Relaxed point defects in Pd3CuGa4 (R3)

Each is one defect in a periodic cell, named by the atoms that it adds and removes. Nearby atoms may have rearranged, and its site needn't be the most stable one. Unless it was free, the lattice is the bulk crystal's, which may come from another functional.

One Pd vacancy (Cu8Ga32Pd23), relaxed in r2SCAN:
63
Lattice="-6.896 3.9814 5.6229 -6.896 -3.9814 -5.6229 0 -7.9628 5.6229" pbc="T T T"
Ga -6.914 -3.969 -3.719
Pd -6.141 -6.376 -2.816
Pd -9.345 -3.441 -2.804
Pd -5.212 -2.125 -2.818
Ga -4.545 -4.588 -1.956
Ga -7.565 -1.627 -1.965
Ga -8.605 -5.733 -1.912
Cu -6.901 -3.97 -1.189
Ga -6.945 -7.948 -0.903
Ga -10.342 -1.985 -0.912
Ga -3.456 -1.989 -0.906
Pd -6.153 -10.346 -0.009
Pd -5.214 -6.124 -0.001
Pd -9.575 -4.4 0.017
Pd -2.684 -4.377 -0.007
Pd -12.792 -1.453 -0.003
Pd -5.908 -1.455 -0.002
Pd -8.665 -0.117 -0.005
Pd -1.759 -0.125 0.014
Ga -8.687 -9.595 0.769
Ga -7.569 -5.655 0.847
Ga -12.045 -3.741 0.849
Ga -1.086 -2.595 0.847
Ga -4.519 -8.581 0.86
Ga -5.154 -3.741 0.864
Ga -7.994 -2.579 0.865
Ga -4.11 0.338 0.867
Ga -11.016 0.359 0.853
Cu -6.902 -7.998 1.601
Cu -10.353 -1.993 1.611
Cu -3.445 -2.012 1.632
Ga -10.326 -6.042 1.835
Ga -3.447 -5.961 1.9
Ga -6.89 0.012 1.898
Pd -2.679 -8.357 2.824
Pd -9.579 -8.341 2.779
Pd -12.805 -5.429 2.803
Pd -5.894 -5.428 2.803
Pd -8.658 -4.128 2.812
Pd -1.784 -4.091 2.832
Pd -6.125 -2.399 2.81
Pd -9.351 0.541 2.808
Pd -5.186 1.876 2.785
Ga -12.051 -7.706 3.656
Ga -5.156 -7.718 3.66
Ga -7.969 -6.582 3.654
Ga -1.097 -6.56 3.665
Ga -11.012 -3.646 3.661
Ga -8.603 -1.744 3.656
Ga -4.529 -0.602 3.673
Ga -7.537 2.354 3.657
Ga -4.06 -3.618 3.792
Cu -10.339 -5.975 4.412
Cu -3.452 -5.98 4.416
Cu -6.888 -0.006 4.427
Ga -6.897 -3.984 4.709
Pd -6.116 -6.352 5.621
Pd -9.351 -3.44 5.619
Pd -5.19 -2.138 5.614
Ga -4.373 -4.543 6.392
Ga -8.577 -5.708 6.484
Ga -7.558 -1.638 6.475
Cu -6.839 -3.984 7.226
